Relaxed structures: amorphous Si0.6Nd0.4O1.1N0.47 on 4H-SiC

The learned potential PET-MAD made the insulator by melting and quenching. DFT then relaxed each cell, the stacks only partly.

A periodic stack with two interfaces, and hydrogen caps where the channel is cut (C120H24N22Nd16O51Si144), relaxed in r2SCAN:
377
Lattice="9.2284 5.328 0 -9.2284 5.328 0 0 0 45.6083" pbc="T T T"
Si -4.54 2.648 0.013
Si -1.502 2.669 0.001
Si 4.637 2.724 0.007
Si 0.014 5.291 0.008
Si 3.094 5.364 0.035
Si -6.161 5.312 0.063
Si 6.19 5.348 0.119
C -4.579 4.452 0.538
C 0.044 1.77 0.58
C 1.575 4.426 0.6
C -1.552 4.453 0.623
C -6.122 7.098 0.583
C -3.064 7.118 0.622
C 0.025 7.101 0.58
C 3.109 7.134 0.633
C -1.52 9.745 0.632
C 1.537 9.744 0.629
C -3.036 1.78 0.696
C 4.631 4.482 0.68
Si -3.069 1.776 2.546
Si 0.014 1.776 2.481
Si 3.077 1.778 2.489
Si -4.6 4.445 2.49
Si -1.546 4.443 2.5
Si 1.545 4.429 2.487
Si 4.614 4.448 2.541
Si -3.072 7.102 2.506
Si 0.005 7.104 2.493
Si 3.078 7.109 2.519
Si -1.534 9.762 2.525
Si 1.533 9.761 2.521
C -1.538 0.888 3.142
C 1.538 0.888 3.142
C -6.152 3.552 3.142
C -3.076 3.552 3.142
C 0 3.552 3.142
C 3.076 3.552 3.142
C 6.152 3.552 3.142
C -4.614 6.216 3.142
C -1.538 6.216 3.142
C 1.538 6.216 3.142
C 4.614 6.216 3.142
C 0 8.88 3.142
Si -1.538 0.888 5.036
Si 1.538 0.888 5.036
Si -6.152 3.552 5.036
Si -3.076 3.552 5.036
Si 0 3.552 5.036
Si 3.076 3.552 5.036
Si 6.152 3.552 5.036
Si -4.614 6.216 5.036
Si -1.538 6.216 5.036
Si 1.538 6.216 5.036
Si 4.614 6.216 5.036
Si 0 8.88 5.036
C -3.076 1.776 5.666
C 0 1.776 5.666
C 3.076 1.776 5.666
C -7.69 4.44 5.666
C -4.614 4.44 5.666
C -1.538 4.44 5.666
C 1.538 4.44 5.666
C 4.614 4.44 5.666
C 7.69 4.44 5.666
C -3.076 7.104 5.666
C 0 7.104 5.666
C 3.076 7.104 5.666
Si -3.076 1.776 7.554
Si 0 1.776 7.554
Si 3.076 1.776 7.554
Si -7.69 4.44 7.554
Si -4.614 4.44 7.554
Si -1.538 4.44 7.554
Si 1.538 4.44 7.554
Si 4.614 4.44 7.554
Si 7.69 4.44 7.554
Si -3.076 7.104 7.554
Si 0 7.104 7.554
Si 3.076 7.104 7.554
C 0 0 8.178
C -4.614 2.664 8.178
C -1.538 2.664 8.178
C 1.538 2.664 8.178
C 4.614 2.664 8.178
C -6.152 5.328 8.178
C -3.076 5.328 8.178
C 0 5.328 8.178
C 3.076 5.328 8.178
C 6.152 5.328 8.178
C -1.538 7.992 8.178
C 1.538 7.992 8.178
Si 0 0 10.071
Si -4.614 2.664 10.071
Si -1.538 2.664 10.071
Si 1.538 2.664 10.071
Si 4.614 2.664 10.071
Si -6.152 5.328 10.071
Si -3.076 5.328 10.071
Si 0 5.328 10.071
Si 3.076 5.328 10.071
Si 6.152 5.328 10.071
Si -1.538 7.992 10.071
Si 1.538 7.992 10.071
C -3.076 1.776 10.702
C 0 1.776 10.702
C 3.076 1.776 10.702
C -7.69 4.44 10.702
C -4.614 4.44 10.702
C -1.538 4.44 10.702
C 1.538 4.44 10.702
C 4.614 4.44 10.702
C 7.69 4.44 10.702
C -3.076 7.104 10.702
C 0 7.104 10.702
C 3.076 7.104 10.702
H -3.076 1.776 11.772
H 0 1.776 11.772
H 3.076 1.776 11.772
H -7.69 4.44 11.772
H -4.614 4.44 11.772
H -1.538 4.44 11.772
H 1.538 4.44 11.772
H 4.614 4.44 11.772
H 7.69 4.44 11.772
H -3.076 7.104 11.772
H 0 7.104 11.772
H 3.076 7.104 11.772
H -3.076 1.776 15.632
H 0 1.776 15.632
H 3.076 1.776 15.632
H -7.69 4.44 15.632
H -4.614 4.44 15.632
H -1.538 4.44 15.632
H 1.538 4.44 15.632
H 4.614 4.44 15.632
H 7.69 4.44 15.632
H -3.076 7.104 15.632
H 0 7.104 15.632
H 3.076 7.104 15.632
C -3.076 1.776 16.702
C 0 1.776 16.702
C 3.076 1.776 16.702
C -7.69 4.44 16.702
C -4.614 4.44 16.702
C -1.538 4.44 16.702
C 1.538 4.44 16.702
C 4.614 4.44 16.702
C 7.69 4.44 16.702
C -3.076 7.104 16.702
C 0 7.104 16.702
C 3.076 7.104 16.702
Si 0 0 17.333
Si -4.614 2.664 17.333
Si -1.538 2.664 17.333
Si 1.538 2.664 17.333
Si 4.614 2.664 17.333
Si -6.152 5.328 17.333
Si -3.076 5.328 17.333
Si 0 5.328 17.333
Si 3.076 5.328 17.333
Si 6.152 5.328 17.333
Si -1.538 7.992 17.333
Si 1.538 7.992 17.333
C 0 0 19.227
C -4.614 2.664 19.227
C -1.538 2.664 19.227
C 1.538 2.664 19.227
C 4.614 2.664 19.227
C -6.152 5.328 19.227
C -3.076 5.328 19.227
C 0 5.328 19.227
C 3.076 5.328 19.227
C 6.152 5.328 19.227
C -1.538 7.992 19.227
C 1.538 7.992 19.227
Si -3.076 1.776 19.85
Si 0 1.776 19.85
Si 3.076 1.776 19.85
Si -7.69 4.44 19.85
Si -4.614 4.44 19.85
Si -1.538 4.44 19.85
Si 1.538 4.44 19.85
Si 4.614 4.44 19.85
Si 7.69 4.44 19.85
Si -3.076 7.104 19.85
Si 0 7.104 19.85
Si 3.076 7.104 19.85
C -3.076 1.776 21.738
C 0 1.776 21.738
C 3.076 1.776 21.738
C -7.69 4.44 21.738
C -4.614 4.44 21.738
C -1.538 4.44 21.738
C 1.538 4.44 21.738
C 4.614 4.44 21.738
C 7.69 4.44 21.738
C -3.076 7.104 21.738
C 0 7.104 21.738
C 3.076 7.104 21.738
Si -1.538 0.888 22.369
Si 1.538 0.888 22.369
Si -6.152 3.552 22.369
Si -3.076 3.552 22.369
Si 0 3.552 22.369
Si 3.076 3.552 22.369
Si 6.152 3.552 22.369
Si -4.614 6.216 22.369
Si -1.538 6.216 22.369
Si 1.538 6.216 22.369
Si 4.614 6.216 22.369
Si 0 8.88 22.369
C -1.538 0.888 24.262
C 1.538 0.888 24.262
C -6.152 3.552 24.262
C -3.076 3.552 24.262
C 0 3.552 24.262
C 3.076 3.552 24.262
C 6.152 3.552 24.262
C -4.614 6.216 24.262
C -1.538 6.216 24.262
C 1.538 6.216 24.262
C 4.614 6.216 24.262
C 0 8.88 24.262
Si -0.006 1.767 24.879
Si -4.618 4.44 24.912
Si -1.54 4.443 24.885
Si 1.533 4.441 24.863
Si 4.61 4.438 24.902
Si 7.682 4.441 24.886
Si -6.15 7.093 24.901
Si -3.086 7.106 24.93
Si -0.015 7.107 24.879
Si 3.09 7.101 24.891
Si 6.147 7.101 24.894
Si 1.536 9.767 24.894
C 1.504 4.435 26.72
C -0.02 1.749 26.787
C -4.635 4.446 26.802
C 4.587 4.431 26.802
C 7.65 4.445 26.752
C -1.546 4.45 26.777
C -6.178 7.067 26.791
C -0.051 7.11 26.761
C 3.091 7.097 26.794
C 6.14 7.103 26.762
C 1.512 9.75 26.802
C -3.113 7.113 26.932
Si 1.505 2.65 27.32
Si 1.519 7.956 27.302
Si -1.546 2.655 27.352
Si -3.095 5.302 27.428
Si -0.011 5.336 27.38
Si 3.043 5.306 27.363
Si -0.041 10.624 27.377
Si -4.588 2.677 27.479
Si 4.524 2.676 27.473
Si -6.184 5.283 27.511
Si 6.111 5.35 27.472
Si -1.555 8.036 27.456
O 1.528 7.716 28.941
O 1.551 2.741 28.953
O -1.568 2.798 28.993
O 0.144 5.488 29.026
O 4.176 2.775 29.145
O -3.031 5.079 29.105
O -6.264 5.15 29.129
N 2.843 5.192 29.129
O -1.518 8.306 29.117
O -0.192 10.481 29.051
N -4.354 2.759 29.185
N 6.167 5.322 29.171
Si -2.886 3.466 29.648
Si 7.547 4.564 29.642
Si 2.778 3.526 29.658
Si 1.46 6.185 29.726
Nd 1.368 9.333 30.723
Nd 4.291 6.581 30.893
Nd -4.677 5.52 31.073
O 2.451 3.46 31.242
O -2.814 3.591 31.25
N 1.833 6.629 31.249
O 7.88 4.694 31.273
O -7.179 6.108 31.632
O -5.758 3.639 31.958
O 5.441 4.265 32.066
Si 2.381 2.182 32.298
O -0.505 4.404 32.412
Si 6.785 5.215 32.428
O 6.035 6.631 32.398
O -5.192 7.401 32.539
Si -2.06 4.181 32.684
N -3.107 5.525 32.804
O 1.116 8.548 33.004
Si 4.818 3.337 33.25
Nd 0.91 5.938 33.359
Si 2.74 8.658 33.411
O 1.741 2.578 33.714
O 7.403 5.161 33.902
O -3.074 8.017 33.916
O 3.371 7.274 34.021
O -2.227 3.343 34.147
Si -2.654 6.433 34.124
O -6.553 4.565 34.446
O -1.09 6.245 34.415
N 3.936 4.074 34.467
Nd 0.176 9.643 34.823
Nd 5.665 6.96 34.9
Si 2.432 3.327 35.097
N 1.36 4.568 35.567
O -3.379 6.143 35.562
N 0.855 7.654 35.785
Nd -0.912 4.4 36.047
O -1.589 8.61 36.071
Nd -5.325 5.371 36.232
N 2.88 2.211 36.322
Nd 5.377 3.27 36.272
Nd 2.672 6.521 36.478
O -4.806 3 36.64
Si -0.479 7.697 36.828
N 5.8 5.617 37.084
O -0.384 2.659 37.486
O -1.094 6.311 37.465
O -0.073 8.749 38.041
O 3.542 4.514 38.096
Nd 1.764 2.98 38.297
O -4.448 5.603 38.387
Si 4.99 5.122 38.464
O 2.263 7.47 38.518
Nd -4.969 3.464 38.929
Nd -1.789 1.63 38.974
O -2.693 3.641 39.221
Si 1.031 8.326 39.161
O -7.358 4.484 39.346
O 5.875 3.977 39.372
Nd -2.337 5.836 39.43
O 4.86 6.398 39.52
O 0.119 4.81 40.032
O 0.045 1.04 40.142
O 2.514 1.627 40.267
Si -7.757 5.707 40.372
N 0.253 7.686 40.452
Si 5.984 3.641 41.011
Si 0.252 6.144 40.969
Si 4.824 6.349 41.191
N -3.336 7.336 41.462
N -3.013 1.807 41.617
O 7.379 4.305 41.642
N 4.703 4.661 41.656
O 3.474 7.159 41.661
O -7.447 4.954 41.809
O -1.238 5.899 41.827
O 1.426 5.742 42.041
Nd -0.022 3.582 42.52
Nd -5.823 6.991 42.52
Si -2.316 6.777 42.777
Si 2.471 6.671 42.892
Si -1.552 9.663 43.247
Si -2.923 1.881 43.277
Si 1.515 9.686 43.305
Si 4.634 4.578 43.384
N 1.647 2.59 43.711
O -3.053 5.69 43.828
N -1.659 8.035 43.802
N 1.784 8.03 43.76
N -0.03 10.268 43.849
N -1.577 2.576 43.926
N 4.646 3.018 43.948
N 6.257 5.366 43.901
N 3.32 5.557 43.915
O -4.288 2.52 43.995
O -6.413 5.18 44.006
O -0.062 5.213 44.041
Si 1.584 2.657 45.409
Si -3.04 5.39 45.513
Si -1.531 7.959 45.569
Si 1.58 7.963 45.571
Si 0 10.641 45.603

A periodic stack with two interfaces, and hydrogen caps where the channel is cut (C120H24N22Nd16O51Si144), relaxed in r2SCAN:
377
Lattice="9.2284 5.328 0 -9.2284 5.328 0 0 0 46.3099" pbc="T T T"
Si -4.566 2.654 0.029
Si -1.53 2.658 0.018
Si 1.566 2.668 0.034
Si -1.535 7.977 0.369
C 3.087 7.095 0.54
C 0.012 1.759 0.573
C -7.672 4.446 0.598
C -4.586 4.442 0.565
C -1.518 4.432 0.608
C 1.544 4.448 0.625
C 7.699 4.449 0.578
C 4.63 4.456 0.615
C -3.077 7.08 0.604
C 0.022 7.108 0.642
C -3.053 1.774 0.683
C -6.138 7.097 0.653
Si -3.078 1.777 2.534
Si 0.009 1.772 2.49
Si -7.681 4.446 2.484
Si -4.608 4.439 2.478
Si -1.537 4.432 2.495
Si 1.542 4.439 2.497
Si 4.609 4.447 2.492
Si 7.692 4.448 2.537
Si -6.153 7.102 2.506
Si -3.086 7.093 2.536
Si 0.01 7.101 2.55
Si 3.08 7.099 2.474
C -1.538 0.888 3.142
C 1.538 0.888 3.142
C -6.152 3.552 3.142
C -3.076 3.552 3.142
C 0 3.552 3.142
C 3.076 3.552 3.142
C 6.152 3.552 3.142
C -4.614 6.216 3.142
C -1.538 6.216 3.142
C 1.538 6.216 3.142
C 4.614 6.216 3.142
C 0 8.88 3.142
Si -1.538 0.888 5.036
Si 1.538 0.888 5.036
Si -6.152 3.552 5.036
Si -3.076 3.552 5.036
Si 0 3.552 5.036
Si 3.076 3.552 5.036
Si 6.152 3.552 5.036
Si -4.614 6.216 5.036
Si -1.538 6.216 5.036
Si 1.538 6.216 5.036
Si 4.614 6.216 5.036
Si 0 8.88 5.036
C -3.076 1.776 5.666
C 0 1.776 5.666
C 3.076 1.776 5.666
C -7.69 4.44 5.666
C -4.614 4.44 5.666
C -1.538 4.44 5.666
C 1.538 4.44 5.666
C 4.614 4.44 5.666
C 7.69 4.44 5.666
C -3.076 7.104 5.666
C 0 7.104 5.666
C 3.076 7.104 5.666
Si -3.076 1.776 7.554
Si 0 1.776 7.554
Si 3.076 1.776 7.554
Si -7.69 4.44 7.554
Si -4.614 4.44 7.554
Si -1.538 4.44 7.554
Si 1.538 4.44 7.554
Si 4.614 4.44 7.554
Si 7.69 4.44 7.554
Si -3.076 7.104 7.554
Si 0 7.104 7.554
Si 3.076 7.104 7.554
C 0 0 8.178
C -4.614 2.664 8.178
C -1.538 2.664 8.178
C 1.538 2.664 8.178
C 4.614 2.664 8.178
C -6.152 5.328 8.178
C -3.076 5.328 8.178
C 0 5.328 8.178
C 3.076 5.328 8.178
C 6.152 5.328 8.178
C -1.538 7.992 8.178
C 1.538 7.992 8.178
Si 0 0 10.071
Si -4.614 2.664 10.071
Si -1.538 2.664 10.071
Si 1.538 2.664 10.071
Si 4.614 2.664 10.071
Si -6.152 5.328 10.071
Si -3.076 5.328 10.071
Si 0 5.328 10.071
Si 3.076 5.328 10.071
Si 6.152 5.328 10.071
Si -1.538 7.992 10.071
Si 1.538 7.992 10.071
C -3.076 1.776 10.702
C 0 1.776 10.702
C 3.076 1.776 10.702
C -7.69 4.44 10.702
C -4.614 4.44 10.702
C -1.538 4.44 10.702
C 1.538 4.44 10.702
C 4.614 4.44 10.702
C 7.69 4.44 10.702
C -3.076 7.104 10.702
C 0 7.104 10.702
C 3.076 7.104 10.702
H -3.076 1.776 11.772
H 0 1.776 11.772
H 3.076 1.776 11.772
H -7.69 4.44 11.772
H -4.614 4.44 11.772
H -1.538 4.44 11.772
H 1.538 4.44 11.772
H 4.614 4.44 11.772
H 7.69 4.44 11.772
H -3.076 7.104 11.772
H 0 7.104 11.772
H 3.076 7.104 11.772
H -3.076 1.776 15.632
H 0 1.776 15.632
H 3.076 1.776 15.632
H -7.69 4.44 15.632
H -4.614 4.44 15.632
H -1.538 4.44 15.632
H 1.538 4.44 15.632
H 4.614 4.44 15.632
H 7.69 4.44 15.632
H -3.076 7.104 15.632
H 0 7.104 15.632
H 3.076 7.104 15.632
C -3.076 1.776 16.702
C 0 1.776 16.702
C 3.076 1.776 16.702
C -7.69 4.44 16.702
C -4.614 4.44 16.702
C -1.538 4.44 16.702
C 1.538 4.44 16.702
C 4.614 4.44 16.702
C 7.69 4.44 16.702
C -3.076 7.104 16.702
C 0 7.104 16.702
C 3.076 7.104 16.702
Si 0 0 17.333
Si -4.614 2.664 17.333
Si -1.538 2.664 17.333
Si 1.538 2.664 17.333
Si 4.614 2.664 17.333
Si -6.152 5.328 17.333
Si -3.076 5.328 17.333
Si 0 5.328 17.333
Si 3.076 5.328 17.333
Si 6.152 5.328 17.333
Si -1.538 7.992 17.333
Si 1.538 7.992 17.333
C 0 0 19.227
C -4.614 2.664 19.227
C -1.538 2.664 19.227
C 1.538 2.664 19.227
C 4.614 2.664 19.227
C -6.152 5.328 19.227
C -3.076 5.328 19.227
C 0 5.328 19.227
C 3.076 5.328 19.227
C 6.152 5.328 19.227
C -1.538 7.992 19.227
C 1.538 7.992 19.227
Si -3.076 1.776 19.85
Si 0 1.776 19.85
Si 3.076 1.776 19.85
Si -7.69 4.44 19.85
Si -4.614 4.44 19.85
Si -1.538 4.44 19.85
Si 1.538 4.44 19.85
Si 4.614 4.44 19.85
Si 7.69 4.44 19.85
Si -3.076 7.104 19.85
Si 0 7.104 19.85
Si 3.076 7.104 19.85
C -3.076 1.776 21.738
C 0 1.776 21.738
C 3.076 1.776 21.738
C -7.69 4.44 21.738
C -4.614 4.44 21.738
C -1.538 4.44 21.738
C 1.538 4.44 21.738
C 4.614 4.44 21.738
C 7.69 4.44 21.738
C -3.076 7.104 21.738
C 0 7.104 21.738
C 3.076 7.104 21.738
Si -1.538 0.888 22.369
Si 1.538 0.888 22.369
Si -6.152 3.552 22.369
Si -3.076 3.552 22.369
Si 0 3.552 22.369
Si 3.076 3.552 22.369
Si 6.152 3.552 22.369
Si -4.614 6.216 22.369
Si -1.538 6.216 22.369
Si 1.538 6.216 22.369
Si 4.614 6.216 22.369
Si 0 8.88 22.369
C -1.538 0.888 24.262
C 1.538 0.888 24.262
C -6.152 3.552 24.262
C -3.076 3.552 24.262
C 0 3.552 24.262
C 3.076 3.552 24.262
C 6.152 3.552 24.262
C -4.614 6.216 24.262
C -1.538 6.216 24.262
C 1.538 6.216 24.262
C 4.614 6.216 24.262
C 0 8.88 24.262
Si -0.002 1.779 24.917
Si 3.065 1.776 24.905
Si -4.617 4.439 24.899
Si -1.541 4.431 24.88
Si 1.536 4.437 24.887
Si 4.612 4.439 24.887
Si -3.087 7.115 24.886
Si 0.003 7.103 24.901
Si 3.08 7.106 24.922
Si 6.155 7.097 24.91
Si -1.533 9.761 24.896
Si 1.536 9.766 24.872
C -1.56 4.422 26.741
C 1.529 9.763 26.717
C -0.023 1.778 26.849
C 3.038 1.771 26.821
C -4.627 4.444 26.811
C 1.531 4.435 26.763
C 4.597 4.44 26.755
C -3.117 7.135 26.782
C 0.002 7.092 26.815
C 6.15 7.069 26.812
C -1.524 9.748 26.791
C 3.081 7.115 26.872
Si -3.085 5.343 27.343
Si 4.552 2.688 27.406
Si -6.192 5.31 27.408
Si -0.007 5.29 27.379
Si 3.069 5.317 27.403
Si 6.151 5.267 27.436
Si -1.55 7.982 27.389
Si 1.532 8.024 27.443
Si 0.01 10.634 27.409
Si -4.574 2.668 27.452
Si -1.58 2.656 27.466
Si 1.503 2.679 27.468
O 6.205 5.039 29.017
O 3.056 5.117 29.033
O -6.387 5.216 29.036
O -2.917 5.491 28.974
O 0.189 10.52 29.035
O -4.319 2.76 29.075
O 4.29 2.808 29.078
N -0.188 5.189 29.122
O -1.58 7.721 29.067
O 1.522 8.273 29.071
N -1.562 2.751 29.247
N 1.458 2.93 29.253
Si -1.535 6.149 29.573
Si -7.711 4.476 29.714
Si -0.079 3.553 29.849
Si 2.982 3.654 29.785
Si -3.092 2.678 30.138
Nd 5.965 3.843 30.84
O 5.774 6.644 31.038
O -1.655 6.098 31.165
O 3.453 3.799 31.313
O -7.715 4.608 31.286
N -3.132 3.828 31.46
N -0.251 3.647 31.592
Si -1.663 4.642 31.928
O -1.167 8.668 32.096
N -1.04 0.99 32.224
Si 6.466 6.492 32.513
Si -0.03 2.253 32.774
N 3.505 8.342 32.839
O 1.577 1.981 32.907
Si -4.167 3.518 32.862
Si 7.973 4.714 32.915
O 1.653 6.377 33.08
N 6.268 4.96 33.166
Nd -7.129 4.963 33.34
N -1.601 5.092 33.522
O -3.249 2.32 33.583
Nd 2.248 4.284 33.636
O -4.293 4.963 33.72
Si 2.707 7.329 33.891
Nd -0.444 7.31 34.171
O -0.296 9.986 34.24
N -0.547 2.594 34.372
Si -2.962 5.549 34.519
O -2.842 7.098 34.742
Si -0.864 4.176 34.839
O 3.521 6.17 34.825
O 1.815 8.317 34.868
N 0.53 5.014 35.271
Nd 7.419 6.296 35.592
N -2.409 4.437 35.724
Si 3.917 5.916 36.447
O -0.649 7.93 36.391
O 5.41 6.456 36.807
N 3.614 4.279 36.865
Si -2.341 4.493 37.416
O 2.915 6.856 37.372
Nd 1.368 8.758 37.44
Nd 1.122 4.658 37.475
O -1.101 3.352 37.579
O -6.973 5.501 37.6
O -0.837 0.68 37.691
Si -1.579 7.593 37.679
O -3.038 8.443 37.774
Si 4.585 3.519 38.078
N -1.83 5.969 38.059
O -3.633 4.011 38.289
Si -0.625 2.078 38.566
Si 2.296 1.326 38.732
N 1.039 2.515 38.768
O -0.676 8.369 38.831
N 3.802 2.211 38.922
Nd 4.665 7.38 39.142
O 4.86 4.682 39.305
O 1.197 5.67 39.558
N -1.826 1.853 39.776
Nd 7.331 4.786 39.752
N 2.248 8.348 39.774
Nd -3.392 5.908 39.916
O -7.274 5.831 40.197
Nd 2.762 3.885 40.462
Si 1.723 6.874 40.496
Si -6.689 4.39 40.782
O -5.096 4.66 41.002
O -2.366 4.191 41.053
O 3.184 6.255 41.057
Si -1.947 2.618 41.308
O 8.48 4.946 41.676
O 0.806 6.886 41.881
O -0.465 2.862 42.034
O -2.442 6.852 41.954
N -3.1 1.862 42.318
O 1.869 9.534 42.261
N 2.923 2.769 42.418
Nd -1.021 5.16 42.728
Nd 0.946 1.198 42.797
Nd -0.297 8.666 43.025
Nd -4.546 6.241 43.147
Nd 3.078 7.129 43.24
Si -2.949 1.765 43.952
Si 3.11 3.454 43.965
N 3.058 5.116 44.46
N 4.52 2.718 44.614
O -6.113 5.369 44.612
O -2.941 5.37 44.58
O 1.45 7.989 44.642
O 0.002 10.559 44.586
O -1.694 2.581 44.673
O 1.687 2.725 44.696
O -0.034 5.494 44.688
O 6.25 5.595 44.669
O 4.883 7.819 44.669
Si -9.183 5.311 46.211
Si -6.136 5.342 46.223
Si -3.026 5.303 46.205
Si 3.076 5.288 46.182
Si 4.611 2.68 46.283
Si 0.013 5.326 46.272
Si 6.142 5.354 46.302
Si 1.546 8.017 46.259
